Relaxed structures from a DFT study of SiI3N(CH3)2 adsorbed on Si-terminated hexagonal MoSi2(10-11)

They can include metastable forms and reference structures, such as a clean host or a free molecule. Learned potentials proposed many of the starting structures, and made any amorphous part.

A slab (C2H6I3Mo18NSi43), relaxed in rev-vdW-DF2 with the first 27 atoms held:
73
Lattice="10.3614 0 0 -1.1248 10.3002 0 0 0 25" pbc="T T F"
Si 4.466 0.665 6
Si 9.451 2.389 6.018
Si 7.545 4.098 6
Si 2.169 5.822 6.018
Si 0.262 7.532 6
Si 5.248 9.255 6.018
Si 1.502 1.751 6.596
Si 4.58 5.184 6.596
Si 7.659 8.617 6.596
Si 7.383 1.099 7.139
Mo 5.476 2.832 7.148
Si 0.1 4.532 7.139
Mo 8.555 6.265 7.148
Si 3.179 7.965 7.139
Mo 1.273 9.699 7.148
Mo 9.818 0.487 7.717
Mo 2.536 3.92 7.717
Mo 5.614 7.354 7.717
Si 3.408 1.566 8.296
Mo 8.417 3.292 8.287
Si 6.487 4.999 8.296
Mo 1.134 6.726 8.287
Si -0.796 8.433 8.296
Mo 4.213 10.159 8.287
Si 0.491 2.657 8.839
Si 3.57 6.09 8.839
Si 6.649 9.524 8.839
Si 1.392 0.372 9.373
Si 6.365 2.108 9.429
Si 4.469 3.805 9.374
Si 9.442 5.537 9.432
Si 7.55 7.24 9.374
Si 2.162 8.971 9.431
Si 8.77 1.482 10.084
Si 1.488 4.916 10.086
Si 4.568 8.343 10.08
Mo 2.344 2.559 10.478
Mo 5.423 5.987 10.471
Mo 8.502 9.427 10.479
Si 4.272 0.842 10.59
Si 7.352 4.273 10.598
Si 0.07 7.708 10.591
Mo 6.704 0.194 11.163
Mo 9.784 3.624 11.182
Mo 2.502 7.06 11.186
Mo 5.261 3.052 11.617
Mo 8.333 6.489 11.615
Mo 1.057 9.922 11.612
Si 0.317 1.278 11.831
Si 3.405 4.719 11.839
Si 6.466 8.147 11.847
Si 7.66 2.396 12.233
Si 0.369 5.842 12.227
Si 3.459 9.273 12.226
Si 8.762 0.018 12.829
Si 3.215 1.731 12.823
Si 1.499 3.455 12.824
Si 6.285 5.186 12.832
Si 4.568 6.903 12.833
Si 9.382 8.61 12.829
H 1.642 6.822 14.734
H 3.186 5.046 15.208
H 1.921 8.466 15.352
I 5.324 0.11 15.517
C 2.043 7.399 15.585
N 3.457 7.056 15.766
C 3.637 5.623 16.033
H 4.704 5.368 16.082
I 6.836 7.506 16.308
H 1.447 7.159 16.486
Si 4.493 8.187 16.559
H 3.15 5.322 16.979
I 3.944 8.376 18.967

A slab (C2H6I3Mo18NSi43), relaxed in rev-vdW-DF2 with the first 27 atoms held:
73
Lattice="10.3614 0 0 -1.1248 10.3002 0 0 0 25" pbc="T T F"
Si 4.466 0.665 6
Si 9.451 2.389 6.018
Si 7.545 4.098 6
Si 2.169 5.822 6.018
Si 0.262 7.532 6
Si 5.248 9.255 6.018
Si 1.502 1.751 6.596
Si 4.58 5.184 6.596
Si 7.659 8.617 6.596
Si 7.383 1.099 7.139
Mo 5.476 2.832 7.148
Si 0.1 4.532 7.139
Mo 8.555 6.265 7.148
Si 3.179 7.965 7.139
Mo 1.273 9.699 7.148
Mo 9.818 0.487 7.717
Mo 2.536 3.92 7.717
Mo 5.614 7.354 7.717
Si 3.408 1.566 8.296
Mo 8.417 3.292 8.287
Si 6.487 4.999 8.296
Mo 1.134 6.726 8.287
Si -0.796 8.433 8.296
Mo 4.213 10.159 8.287
Si 0.491 2.657 8.839
Si 3.57 6.09 8.839
Si 6.649 9.524 8.839
Si 1.392 0.373 9.374
Si 6.366 2.104 9.431
Si 4.471 3.806 9.373
Si 9.444 5.542 9.429
Si 7.548 7.239 9.374
Si 2.16 8.97 9.432
Si 8.771 1.476 10.082
Si 1.487 4.916 10.085
Si 4.567 8.349 10.087
Mo 2.344 2.56 10.479
Mo 5.423 5.993 10.477
Mo 8.502 9.421 10.472
Si 4.274 0.842 10.591
Si 7.351 4.275 10.59
Si 0.07 7.706 10.598
Mo 6.705 0.193 11.185
Mo 9.783 3.627 11.163
Mo 2.502 7.058 11.182
Mo 5.26 3.055 11.611
Mo 8.34 6.486 11.617
Mo 1.051 9.923 11.615
Si 0.308 1.28 11.847
Si 3.396 4.712 11.831
Si 6.484 8.153 11.84
Si 7.662 2.405 12.227
Si 0.377 5.83 12.233
Si 3.449 9.275 12.228
Si 8.77 0.036 12.834
Si 3.225 1.743 12.828
Si 1.48 3.451 12.829
Si 6.295 5.164 12.823
Si 4.578 6.888 12.824
Si 9.364 8.62 12.833
H 5.802 0.075 14.719
H 6.174 8.566 15.21
H 6.116 1.715 15.33
I 8.433 3.604 15.518
C 6.21 0.647 15.57
N 7.613 0.269 15.765
C 6.628 9.134 16.039
H 7.687 8.851 16.104
I 0.637 0.636 16.315
H 5.601 0.427 16.468
Si 8.673 1.375 16.561
H 6.121 8.848 16.979
I 8.123 1.577 18.967

A slab (C2H6I3Mo18NSi43), relaxed in rev-vdW-DF2 with the first 27 atoms held:
73
Lattice="10.3614 0 0 -1.1248 10.3002 0 0 0 25" pbc="T T F"
Si 4.466 0.665 6
Si 9.451 2.389 6.018
Si 7.545 4.098 6
Si 2.169 5.822 6.018
Si 0.262 7.532 6
Si 5.248 9.255 6.018
Si 1.502 1.751 6.596
Si 4.58 5.184 6.596
Si 7.659 8.617 6.596
Si 7.383 1.099 7.139
Mo 5.476 2.832 7.148
Si 0.1 4.532 7.139
Mo 8.555 6.265 7.148
Si 3.179 7.965 7.139
Mo 1.273 9.699 7.148
Mo 9.818 0.487 7.717
Mo 2.536 3.92 7.717
Mo 5.614 7.354 7.717
Si 3.408 1.566 8.296
Mo 8.417 3.292 8.287
Si 6.487 4.999 8.296
Mo 1.134 6.726 8.287
Si -0.796 8.433 8.296
Mo 4.213 10.159 8.287
Si 0.491 2.657 8.839
Si 3.57 6.09 8.839
Si 6.649 9.524 8.839
Si 1.39 0.373 9.374
Si 6.365 2.106 9.431
Si 4.47 3.806 9.374
Si 9.444 5.537 9.432
Si 7.55 7.239 9.374
Si 2.161 8.973 9.428
Si 8.769 1.484 10.088
Si 1.489 4.909 10.079
Si 4.568 8.345 10.08
Mo 2.343 2.555 10.478
Mo 5.425 5.99 10.473
Mo 8.499 9.427 10.48
Si 4.275 0.842 10.589
Si 7.353 4.275 10.596
Si 0.068 7.709 10.59
Mo 6.703 0.192 11.18
Mo 9.785 3.627 11.188
Mo 2.501 7.059 11.169
Mo 5.259 3.055 11.617
Mo 8.338 6.491 11.614
Mo 1.056 9.919 11.613
Si 0.32 1.28 11.838
Si 3.393 4.716 11.843
Si 6.467 8.141 11.838
Si 7.656 2.408 12.237
Si 0.381 5.841 12.226
Si 3.456 9.265 12.217
Si 8.769 0.018 12.828
Si 3.222 1.731 12.826
Si 1.5 3.451 12.829
Si 6.293 5.188 12.833
Si 4.551 6.888 12.827
Si 9.382 8.608 12.823
H 3.966 9.647 15.054
H 5.91 8.32 15.381
H 2.353 9.063 15.54
I 0.748 6.507 15.58
C 3.412 9.086 15.828
N 3.964 7.731 15.915
I 4.028 4.294 16.218
H 5.816 6.73 16.176
C 5.407 7.749 16.18
Si 3.001 6.484 16.614
H 3.513 9.633 16.785
H 5.637 8.226 17.151
I 2.702 6.828 19.051

A slab (C2H6I3Mo18NSi43), relaxed in rev-vdW-DF2 with the first 27 atoms held:
73
Lattice="10.3614 0 0 -1.1248 10.3002 0 0 0 25" pbc="T T F"
Si 4.466 0.665 6
Si 9.451 2.389 6.018
Si 7.545 4.098 6
Si 2.169 5.822 6.018
Si 0.262 7.532 6
Si 5.248 9.255 6.018
Si 1.502 1.751 6.596
Si 4.58 5.184 6.596
Si 7.659 8.617 6.596
Si 7.383 1.099 7.139
Mo 5.476 2.832 7.148
Si 0.1 4.532 7.139
Mo 8.555 6.265 7.148
Si 3.179 7.965 7.139
Mo 1.273 9.699 7.148
Mo 9.818 0.487 7.717
Mo 2.536 3.92 7.717
Mo 5.614 7.354 7.717
Si 3.408 1.566 8.296
Mo 8.417 3.292 8.287
Si 6.487 4.999 8.296
Mo 1.134 6.726 8.287
Si -0.796 8.433 8.296
Mo 4.213 10.159 8.287
Si 0.491 2.657 8.839
Si 3.57 6.09 8.839
Si 6.649 9.524 8.839
Si 1.391 0.372 9.372
Si 6.365 2.105 9.429
Si 4.47 3.805 9.375
Si 9.445 5.538 9.432
Si 7.549 7.239 9.374
Si 2.163 8.972 9.43
Si 8.77 1.481 10.085
Si 1.489 4.915 10.084
Si 4.568 8.343 10.081
Mo 2.344 2.559 10.48
Mo 5.425 5.987 10.474
Mo 8.498 9.425 10.48
Si 4.272 0.84 10.589
Si 7.356 4.271 10.59
Si 0.072 7.709 10.591
Mo 6.701 0.191 11.17
Mo 9.785 3.625 11.184
Mo 2.506 7.062 11.18
Mo 5.261 3.051 11.616
Mo 8.34 6.488 11.615
Mo 1.054 9.922 11.608
Si 0.316 1.278 11.836
Si 3.399 4.715 11.841
Si 6.468 8.145 11.848
Si 7.659 2.4 12.232
Si 0.379 5.841 12.229
Si 3.455 9.274 12.232
Si 8.763 0.017 12.832
Si 3.216 1.728 12.826
Si 1.499 3.455 12.831
Si 6.306 5.173 12.813
Si 4.575 6.884 12.827
Si 9.385 8.611 12.824
H 4.796 4.527 15.398
H 6.478 6.251 15.61
I 3.917 9.809 15.596
I 1.081 6.96 15.678
H 3.126 4.821 15.936
C 4.18 5.02 16.17
N 4.46 6.456 16.157
H 6.071 7.825 16.337
C 5.875 6.746 16.392
Si 3.277 7.619 16.574
H 4.42 4.571 17.152
H 6.202 6.373 17.38
I 3.072 7.955 19.022

A slab (C2H6I3Mo18NSi43), relaxed in rev-vdW-DF2 with the first 27 atoms held:
73
Lattice="10.3614 0 0 -1.1248 10.3002 0 0 0 25" pbc="T T F"
Si 4.466 0.665 6
Si 9.451 2.389 6.018
Si 7.545 4.098 6
Si 2.169 5.822 6.018
Si 0.262 7.532 6
Si 5.248 9.255 6.018
Si 1.502 1.751 6.596
Si 4.58 5.184 6.596
Si 7.659 8.617 6.596
Si 7.383 1.099 7.139
Mo 5.476 2.832 7.148
Si 0.1 4.532 7.139
Mo 8.555 6.265 7.148
Si 3.179 7.965 7.139
Mo 1.273 9.699 7.148
Mo 9.818 0.487 7.717
Mo 2.536 3.92 7.717
Mo 5.614 7.354 7.717
Si 3.408 1.566 8.296
Mo 8.417 3.292 8.287
Si 6.487 4.999 8.296
Mo 1.134 6.726 8.287
Si -0.796 8.433 8.296
Mo 4.213 10.159 8.287
Si 0.491 2.657 8.839
Si 3.57 6.09 8.839
Si 6.649 9.524 8.839
Si 1.391 0.372 9.372
Si 6.365 2.105 9.429
Si 4.47 3.805 9.375
Si 9.445 5.538 9.432
Si 7.549 7.239 9.374
Si 2.163 8.972 9.43
Si 8.77 1.481 10.085
Si 1.489 4.915 10.083
Si 4.568 8.343 10.081
Mo 2.344 2.559 10.48
Mo 5.424 5.987 10.474
Mo 8.498 9.425 10.48
Si 4.272 0.84 10.589
Si 7.356 4.271 10.59
Si 0.072 7.709 10.591
Mo 6.701 0.191 11.171
Mo 9.785 3.625 11.185
Mo 2.506 7.062 11.18
Mo 5.261 3.051 11.616
Mo 8.34 6.489 11.615
Mo 1.053 9.922 11.608
Si 0.316 1.278 11.836
Si 3.399 4.715 11.841
Si 6.468 8.145 11.848
Si 7.659 2.4 12.232
Si 0.379 5.842 12.229
Si 3.454 9.275 12.233
Si 8.763 0.017 12.832
Si 3.217 1.728 12.826
Si 1.499 3.455 12.831
Si 6.307 5.173 12.813
Si 4.575 6.883 12.828
Si 9.384 8.612 12.824
H 4.723 4.48 15.374
H 6.421 6.184 15.64
I 3.895 9.761 15.607
I 1.024 6.943 15.673
H 3.048 4.785 15.89
C 4.099 4.967 16.144
N 4.397 6.399 16.16
C 5.811 6.669 16.422
H 6.02 7.747 16.393
Si 3.226 7.575 16.576
H 4.319 4.499 17.122
H 6.118 6.274 17.408
I 3.018 7.908 19.024
